Relaxed structures from a DFT study of a free-standing (101) film of 6 cation layers cut from tetragonal (P42/nmc) HfO2; indexed on a 3.6 × 3.6 × 5.2 Å cell, bare, doped with 2 Lu for Hf and 1 O vacancy per 45 Å² cell

They can include metastable forms, forms that only their symmetry keeps from distorting, and reference structures, such as a clean host or a free molecule. Many lattices were held, and may come from another functional. Learned potentials proposed many of the starting structures, and made any amorphous part.

A film (22 Hf, 2 Lu and 47 O atoms), relaxed in r2SCAN+rVV10:
71
Lattice="7.1306 0 0 3.5653 6.2695 0 0 0 30.7" pbc="T T F"
O 6.579 5.945 7.015
O 7.099 0.276 7.11
O 1.968 3.46 7.232
O 5.324 3.435 7.644
Hf 1.879 1.084 7.893
Hf 7.337 4.347 7.974
Hf 3.553 4.593 8.022
Hf 5.646 1.416 8.224
O 8.89 5.671 8.685
O 3.606 1.615 8.811
O 7.417 2.292 8.782
O 4.87 5.859 9.166
O 3.09 3.958 9.913
O 7.093 4.524 9.993
O 5.634 1.412 10.294
Hf 9.008 5.488 10.844
Hf 3.77 2.294 10.923
O 1.801 1.543 10.95
Hf 7.23 2.639 11.027
Hf 5.551 5.703 11.124
O 5.334 3.678 11.6
O 3.847 0.264 11.674
O 3.576 5.864 11.8
O 8.44 3.947 12.089
O 6.639 1.971 12.885
O 3.53 2.53 12.96
O 5.609 5.708 13.269
Hf 5.42 3.512 13.785
Hf 0.2 0.321 13.91
O 8.908 5.844 13.916
Hf 3.631 0.651 14.001
Hf 9.106 3.728 14.08
O 1.753 1.713 14.576
O 3.823 4.55 14.631
O 7.127 3.897 14.743
O 4.857 1.974 15.054
O 3.048 0.004 15.859
O 7.089 0.553 15.931
O 9.157 3.735 16.231
Hf 1.838 1.536 16.777
Hf 7.314 4.613 16.847
O 5.337 3.88 16.85
Hf 5.505 1.776 17.035
Hf 3.626 4.941 16.965
O 8.858 6.012 17.499
O 7.363 2.582 17.595
O 3.546 1.933 17.719
O 1.252 0.001 18.04
O 3.093 4.328 18.839
O 7.066 4.851 18.885
O 5.557 1.783 19.202
Hf 8.941 5.871 19.643
O 1.752 1.885 19.799
Hf 3.703 2.622 19.901
Hf 7.183 3 19.895
Hf 5.437 6.035 20.059
O 5.276 3.969 20.487
O 3.769 0.524 20.599
O 6.969 0.151 20.733
O 8.556 4.345 20.917
O 7.051 2.598 21.87
O 3.471 2.734 21.941
O 5.374 5.944 22.118
Lu 5.318 3.795 22.682
Hf 7.166 0.685 22.807
Hf 8.807 3.706 22.847
Lu 3.468 0.715 22.955
O 3.206 4.978 23.379
O 5.409 1.443 23.466
O 7.269 4.795 23.504
O 1.616 1.77 23.685

A film (22 Hf, 2 Lu and 47 O atoms), relaxed in r2SCAN+rVV10:
71
Lattice="7.1306 0 0 3.5653 6.2695 0 0 0 30.3" pbc="T T F"
O 3.547 0.28 6.979
O 7.141 0.281 6.978
O 5.35 3.696 7.169
O 8.914 3.715 7.156
Hf 3.563 4.653 7.796
Hf 7.135 4.653 7.797
Hf 1.788 1.413 7.89
Hf 5.354 1.452 7.901
O 3.56 2.332 8.473
O 7.141 2.332 8.475
O 5.345 5.814 8.707
O 8.912 5.827 8.693
O 3.562 4.454 9.863
O 7.132 4.455 9.862
O 1.786 1.653 10.109
O 5.35 1.675 10.091
Hf 3.563 2.566 10.695
Hf 7.138 2.566 10.696
Hf 8.915 5.656 10.738
Hf 5.35 5.671 10.761
O 3.58 0.272 11.337
O 7.118 0.274 11.335
O 5.348 3.772 11.579
O 8.911 3.777 11.579
O 3.55 2.381 12.777
O 7.146 2.38 12.778
O 5.348 5.913 13.04
O 8.915 5.863 13.072
Hf 3.577 0.503 13.637
Hf 7.12 0.503 13.637
Hf 5.348 3.605 13.644
Hf 8.914 3.645 13.671
O 3.597 4.483 14.259
O 7.099 4.485 14.257
O 1.784 1.73 14.501
O 5.346 1.743 14.488
O 3.648 0.323 15.712
O 7.048 0.324 15.711
O 8.913 3.95 15.923
O 5.349 3.781 16.003
Hf 1.782 1.531 16.514
Hf 5.348 1.576 16.59
Hf 3.589 4.7 16.586
Hf 7.107 4.7 16.587
O 3.489 2.477 17.107
O 7.206 2.476 17.108
O 5.347 5.919 17.294
O 8.915 5.952 17.559
O 3.759 4.535 18.749
O 6.938 4.536 18.748
O 1.782 1.626 18.81
O 5.347 2.101 18.754
Hf 3.506 2.571 19.429
Hf 7.189 2.571 19.429
Hf 5.347 5.875 19.451
Hf 8.912 5.647 19.602
O 3.632 0.49 20.024
O 7.063 0.49 20.024
O 8.912 3.696 20.25
O 3.94 2.732 21.356
O 6.754 2.732 21.356
O 5.347 5.431 21.429
O 8.913 5.777 21.667
Lu 3.633 0.645 22.343
Lu 7.063 0.644 22.344
Hf 8.913 3.774 22.44
Hf 5.348 3.632 22.651
O 1.782 1.746 22.821
O 5.347 1.68 23.322
O 3.504 4.502 23.27
O 7.191 4.501 23.27

A film (22 Hf, 2 Lu and 47 O atoms), relaxed in r2SCAN+rVV10:
71
Lattice="7.1306 0 0 3.5653 6.2695 0 0 0 30.3" pbc="T T F"
O 3.532 0.281 6.998
O 7.099 0.284 6.983
O 5.328 3.702 7.177
O 8.879 3.711 7.17
Hf 3.537 4.656 7.813
Hf 7.104 4.652 7.804
Hf 1.76 1.428 7.903
Hf 5.325 1.439 7.908
O 3.535 2.345 8.47
O 7.11 2.324 8.499
O 5.304 5.822 8.711
O 8.896 5.821 8.711
O 3.541 4.452 9.886
O 7.096 4.459 9.864
O 1.769 1.66 10.114
O 5.31 1.673 10.102
Hf 3.538 2.566 10.704
Hf 7.108 2.565 10.705
Hf 5.323 5.667 10.764
Hf 8.885 5.661 10.759
O 7.096 0.294 11.318
O 3.546 0.26 11.365
O 5.339 3.769 11.593
O 8.863 3.777 11.588
O 3.522 2.387 12.772
O 7.116 2.38 12.808
O 5.301 5.9 13.052
O 8.907 5.877 13.08
Hf 7.102 0.509 13.637
Hf 3.541 0.503 13.658
Hf 5.322 3.615 13.658
Hf 8.884 3.625 13.678
O 7.085 4.512 14.229
O 3.556 4.452 14.311
O 1.799 1.731 14.525
O 5.275 1.749 14.513
O 3.56 0.328 15.747
O 7.089 0.362 15.669
O 5.359 3.803 16.035
O 8.847 3.848 15.959
Hf 1.749 1.563 16.565
Hf 5.319 1.6 16.597
Hf 3.542 4.73 16.57
Hf 7.103 4.726 16.599
O 3.499 2.477 17.192
O 7.135 2.393 17.283
O 8.982 5.941 17.372
O 5.24 5.964 17.4
O 3.465 4.544 18.703
O 7.172 4.665 18.657
O 5.204 1.655 18.887
O 1.87 1.702 19.185
Hf 8.889 5.762 19.4
Lu 7.084 2.642 19.579
Hf 3.578 2.691 19.573
Lu 5.364 5.81 19.553
O 5.314 3.792 20.353
O 6.891 0.332 20.487
O 3.792 0.232 20.566
O 8.896 4.005 20.607
O 3.641 2.545 21.761
O 6.979 2.567 21.887
O 5.309 5.786 21.895
Hf 5.308 3.821 22.305
Hf 3.483 0.543 22.526
Hf 7.16 0.569 22.5
Hf 8.869 3.563 22.545
O 3.361 4.737 23.105
O 7.274 4.763 23.127
O 5.32 0.905 23.242
O 1.768 1.599 23.317

A film (22 Hf, 2 Lu and 47 O atoms), relaxed in r2SCAN+rVV10:
71
Lattice="7.1306 0 0 3.5653 6.2695 0 0 0 30.3" pbc="T T F"
O 3.588 0.286 6.994
O 7.15 0.287 6.987
O 5.374 3.716 7.169
O 8.931 3.707 7.175
Hf 3.589 4.658 7.81
Hf 7.151 4.657 7.805
Hf 1.805 1.444 7.908
Hf 5.37 1.431 7.902
O 3.592 2.345 8.473
O 7.148 2.332 8.494
O 5.363 5.826 8.711
O 8.941 5.825 8.711
O 3.583 4.457 9.881
O 7.157 4.462 9.867
O 1.813 1.678 10.102
O 5.361 1.664 10.113
Hf 3.589 2.571 10.703
Hf 7.149 2.569 10.704
Hf 5.371 5.665 10.758
Hf 8.932 5.671 10.764
O 7.159 0.294 11.321
O 3.578 0.268 11.36
O 5.385 3.781 11.588
O 8.921 3.774 11.593
O 3.602 2.389 12.773
O 7.138 2.385 12.804
O 5.351 5.882 13.079
O 8.951 5.905 13.052
Hf 7.152 0.514 13.636
Hf 3.582 0.508 13.657
Hf 5.37 3.63 13.678
Hf 8.932 3.62 13.657
O 7.169 4.513 14.231
O 3.568 4.459 14.306
O 5.328 1.736 14.524
O 1.843 1.754 14.511
O 3.563 0.334 15.744
O 7.164 0.366 15.669
O 8.897 3.809 16.033
O 5.404 3.853 15.958
Hf 1.804 1.605 16.595
Hf 5.374 1.568 16.564
Hf 3.581 4.736 16.568
Hf 7.151 4.731 16.596
O 3.624 2.48 17.192
O 7.118 2.401 17.278
O 5.273 5.947 17.37
O 9.01 5.97 17.398
O 3.656 4.551 18.699
O 7.08 4.67 18.655
O 1.917 1.661 18.883
O 5.253 1.709 19.182
Hf 5.363 5.769 19.398
Lu 8.888 5.817 19.549
Lu 7.169 2.648 19.575
Hf 3.544 2.697 19.568
O 8.939 3.798 20.35
O 0.231 0.338 20.484
O 3.33 0.24 20.562
O 5.355 4.011 20.603
O 3.481 2.552 21.757
O 7.273 2.573 21.883
O 8.943 5.792 21.891
Hf 8.944 3.828 22.301
Hf 3.638 0.55 22.523
Hf 7.091 0.575 22.496
Hf 5.383 3.57 22.541
O 3.76 4.743 23.101
O 6.978 4.769 23.123
O 1.802 0.912 23.237
O 5.354 1.606 23.313

A film (22 Hf, 2 Lu and 47 O atoms), relaxed in r2SCAN+rVV10:
71
Lattice="7.1306 0 0 3.5653 6.2695 0 0 0 30.6" pbc="T T F"
O 7.706 5.979 6.992
O 7.183 0.312 7.089
O 5.184 3.496 7.207
O 8.958 3.47 7.622
Hf 5.273 1.119 7.87
Hf 6.945 4.382 7.949
Hf 3.599 4.628 8
Hf 1.505 1.452 8.204
O 5.393 5.706 8.662
O 3.547 1.65 8.789
O 6.864 2.328 8.759
O 9.412 5.895 9.143
O 4.066 3.993 9.891
O 7.188 4.561 9.968
O 1.517 1.448 10.272
Hf 5.276 5.524 10.821
O 5.353 1.58 10.932
Hf 3.382 2.333 10.904
Hf 7.053 2.678 11.003
Hf 8.728 5.739 11.099
O 3.305 0.303 11.647
O 8.948 3.716 11.574
O 3.574 5.898 11.772
O 5.848 3.984 12.069
O 7.652 2.01 12.861
O 3.621 2.575 12.936
O 8.669 5.743 13.248
Hf 8.861 3.553 13.766
Hf 6.952 0.359 13.867
O 5.372 5.884 13.869
Hf 3.513 0.691 13.978
Hf 5.186 3.779 14.061
O 5.399 1.751 14.536
O 3.328 4.591 14.622
O 7.158 3.932 14.728
O 2.314 2.027 15.041
O 4.057 0.052 15.845
O 7.232 0.598 15.872
O 5.137 3.792 16.22
Hf 5.32 1.594 16.703
O 8.947 3.914 16.861
Hf 6.978 4.641 16.878
Hf 3.52 5.005 16.923
Hf 1.662 1.799 17.022
O 5.396 6.025 17.516
O 6.934 2.587 17.561
O 3.646 2.029 17.712
O 5.877 0.076 17.916
O 3.902 4.448 18.899
O 7.144 4.862 18.922
O 1.69 1.746 19.173
Hf 5.351 5.859 19.667
O 5.283 1.874 19.917
Hf 3.46 2.647 19.855
Lu 7.108 2.882 19.949
Lu 8.867 5.999 19.93
O 9.015 3.926 20.622
O 0.252 0.31 20.827
O 3.285 0.476 20.805
O 5.536 4.29 21.001
O 3.502 2.701 22.088
O 7.334 2.683 22.187
O 8.912 5.913 22.186
Hf 8.985 3.951 22.6
Hf 3.649 0.698 22.819
Hf 7.108 0.675 22.798
Hf 5.421 3.719 22.875
O 3.757 4.87 23.423
O 1.819 1.01 23.544
O 7.008 4.897 23.464
O 5.377 1.723 23.608

A film (22 Hf, 2 Lu and 47 O atoms), relaxed in r2SCAN+rVV10:
71
Lattice="7.1306 0 0 3.5653 6.2695 0 0 0 30.6" pbc="T T F"
O 6.577 6.131 6.986
O 7.113 0.465 7.081
O 9.103 3.654 7.194
O 5.324 3.623 7.616
Hf 1.877 1.258 7.873
Hf 7.345 4.538 7.945
Hf 3.554 4.776 7.99
Hf 5.654 1.607 8.19
O 8.894 5.864 8.639
O 7.422 2.489 8.742
O 3.612 1.796 8.79
O 4.869 6.039 9.15
O 3.054 4.131 9.869
O 7.107 4.736 9.971
O 5.646 1.594 10.256
Hf 9.013 5.678 10.801
O 1.808 1.73 10.919
Hf 3.774 2.479 10.878
Hf 7.245 2.847 10.983
Hf 5.548 5.908 11.122
O 5.29 3.873 11.499
O 3.869 0.463 11.685
O 3.569 6.038 11.764
O 8.462 4.141 12.079
O 6.662 2.248 12.806
O 3.536 2.708 12.957
O 5.647 5.827 13.275
Hf 5.406 3.704 13.675
Lu 7.232 0.494 13.894
Hf 3.609 0.859 13.98
O 8.801 5.914 14.043
Hf 9.002 3.856 14.095
O 1.754 1.819 14.562
O 7.015 4.101 14.804
O 3.796 4.543 14.803
O 5.108 2.103 14.947
O 3.392 0.569 16.079
O 7.178 0.56 16.102
O 9.014 3.638 16.302
Hf 1.68 1.607 16.731
Hf 5.339 1.534 16.872
Lu 7.181 4.744 16.889
Hf 3.468 4.818 16.949
O 6.924 2.641 17.549
O 4.028 2.907 17.516
O 8.918 5.876 17.528
O 5.277 5.584 17.637
O 1.911 1.725 18.764
O 3.329 4.674 19.129
O 7.302 4.686 19.122
O 5.298 1.514 19.202
Hf 5.362 5.756 19.743
Hf 3.563 2.637 19.763
Hf 7.126 2.637 19.763
Hf 8.875 5.82 19.759
O 7.316 0.598 20.399
O 5.361 3.781 20.363
O 3.391 0.533 20.511
O 8.881 3.354 20.699
O 8.962 5.751 21.761
O 3.825 2.52 21.888
O 6.829 2.49 21.922
O 5.275 5.702 21.987
Hf 3.623 0.522 22.642
Hf 7.04 0.543 22.603
Hf 5.318 3.789 22.563
Hf 8.924 3.597 22.706
O 1.797 1.605 23.319
O 7.206 4.645 23.327
O 3.472 4.578 23.411
O 5.318 1.146 23.614

A film (22 Hf, 2 Lu and 47 O atoms), relaxed in r2SCAN+rVV10:
71
Lattice="7.1306 0 0 3.5653 6.2695 0 0 0 30.8" pbc="T T F"
O 4.215 6.142 7.01
O 3.683 0.476 7.101
O 8.814 3.653 7.223
O 5.461 3.635 7.637
Hf 1.776 1.285 7.884
Hf 3.447 4.543 7.961
Hf 7.234 4.79 8.019
Hf 5.138 1.617 8.216
O 9.026 5.871 8.663
O 7.178 1.816 8.802
O 3.367 2.492 8.773
O 5.928 6.063 9.166
O 7.715 4.155 9.912
O 3.684 4.726 9.976
O 5.143 1.603 10.287
Hf 8.92 5.695 10.821
Hf 7.015 2.491 10.926
O 1.857 1.753 10.951
Hf 3.553 2.844 11.013
Hf 5.249 5.915 11.122
O 5.44 3.872 11.546
O 6.945 0.465 11.646
O 7.237 6.067 11.811
O 2.397 4.183 12.116
O 4.116 2.185 12.897
O 7.264 2.808 12.947
O 5.241 5.882 13.252
Hf 5.344 3.733 13.714
Hf 3.456 0.486 13.939
Lu 7.153 0.828 13.995
O 8.913 6.002 14.044
Hf 8.809 3.926 14.069
O 1.982 1.898 14.561
O 6.92 4.641 14.721
O 3.732 4.345 14.809
O 5.735 2.249 15.062
O 3.504 0.562 16.093
O 0.33 0.517 16.162
O 8.851 3.755 16.233
Hf 1.931 1.782 16.718
Hf 5.438 1.598 16.911
Hf 3.48 4.815 16.885
Lu 7.183 4.823 16.988
O 3.897 2.831 17.173
O 8.988 5.946 17.571
O 7.058 2.611 17.721
O 5.242 5.2 17.809
O 2.339 1.381 18.708
O 3.016 4.372 19.072
O 5.129 1.641 19.19
O 7.323 4.714 19.254
Hf 6.915 2.673 19.836
Hf 5.453 5.853 19.76
Hf 8.935 5.91 19.752
O 7.274 0.596 19.902
Hf 3.445 2.619 19.924
O 5.239 3.846 20.48
O 3.529 0.442 20.793
O 8.68 2.943 20.865
O 9.358 5.437 21.687
O 6.422 2.196 21.982
O 5.064 5.829 22.016
O 3.656 2.567 22.102
Hf 5.215 3.868 22.574
Hf 3.302 0.554 22.811
Hf 8.969 3.62 22.776
Hf 6.841 0.449 22.911
O 7.102 4.603 23.176
O 1.629 1.627 23.54
O 3.507 4.548 23.685
O 5.055 0.722 23.79

A film (22 Hf, 2 Lu and 47 O atoms), relaxed in r2SCAN+rVV10:
71
Lattice="7.1306 0 0 3.5653 6.2695 0 0 0 30.7" pbc="T T F"
O 7.024 1.043 7.012
O 3.561 0.501 7.334
O 5.356 3.737 7.347
O 8.759 3.835 7.257
Hf 7.066 4.804 7.94
Hf 1.594 1.603 8.041
Hf 5.351 1.609 8.034
Hf 3.482 4.579 8.108
O 3.413 2.659 8.659
O 4.984 5.921 8.692
O 9.163 5.893 8.811
O 7.126 2.628 8.94
O 7.035 5.024 9.936
O 5.145 1.644 10.182
O 1.868 1.528 10.266
O 3.596 4.571 10.288
Hf 3.486 2.6 10.908
Hf 5.298 5.751 10.877
Hf 8.851 5.752 10.892
Hf 7.086 2.54 10.969
O 7.022 0.565 11.505
O 8.662 3.748 11.544
O 5.574 3.726 11.684
O 3.572 0.408 11.782
O 3.551 2.772 12.958
O 5.099 5.721 13.023
O 9.051 5.732 13.201
O 7.085 2.458 13.261
Hf 3.585 0.416 13.802
Hf 5.323 3.636 13.763
Hf 7.117 0.502 13.879
Lu 8.879 3.626 13.852
O 6.981 4.742 14.477
O 1.947 1.402 14.584
O 5.095 1.606 14.597
O 3.717 4.729 14.896
O 7.095 0.971 16.06
O 3.607 0.39 16.167
O 8.823 3.474 16.167
O 5.459 3.441 16.349
Hf 1.872 1.4 16.631
Hf 5.247 1.444 16.748
Lu 7.135 4.646 16.724
Hf 3.604 4.43 16.882
O 3.458 2.445 17.514
O 5.186 5.72 17.6
O 9.196 5.758 17.656
O 7.48 4.057 18.753
O 5.474 1.984 18.872
O 1.543 1.588 19.003
O 3.66 4.358 19.159
Hf 3.451 2.32 19.608
O 3.58 0.21 19.683
Hf 8.849 5.334 19.652
Hf 5.187 5.747 19.714
Hf 7.061 2.52 19.951
O 6.896 0.32 20.393
O 9.021 3.48 20.746
O 5.794 4.046 20.822
O 4.127 2.114 21.545
O 1.791 0.17 21.849
O 8.659 5.718 21.899
O 7.192 2.351 22.083
Hf 6.871 0.313 22.466
Hf 5.378 3.407 22.706
Hf 3.505 0.624 22.833
Hf 8.747 3.678 22.751
O 3.628 4.59 23.083
O 6.971 4.595 23.474
O 5.418 1.429 23.608
O 2.403 2.079 23.688
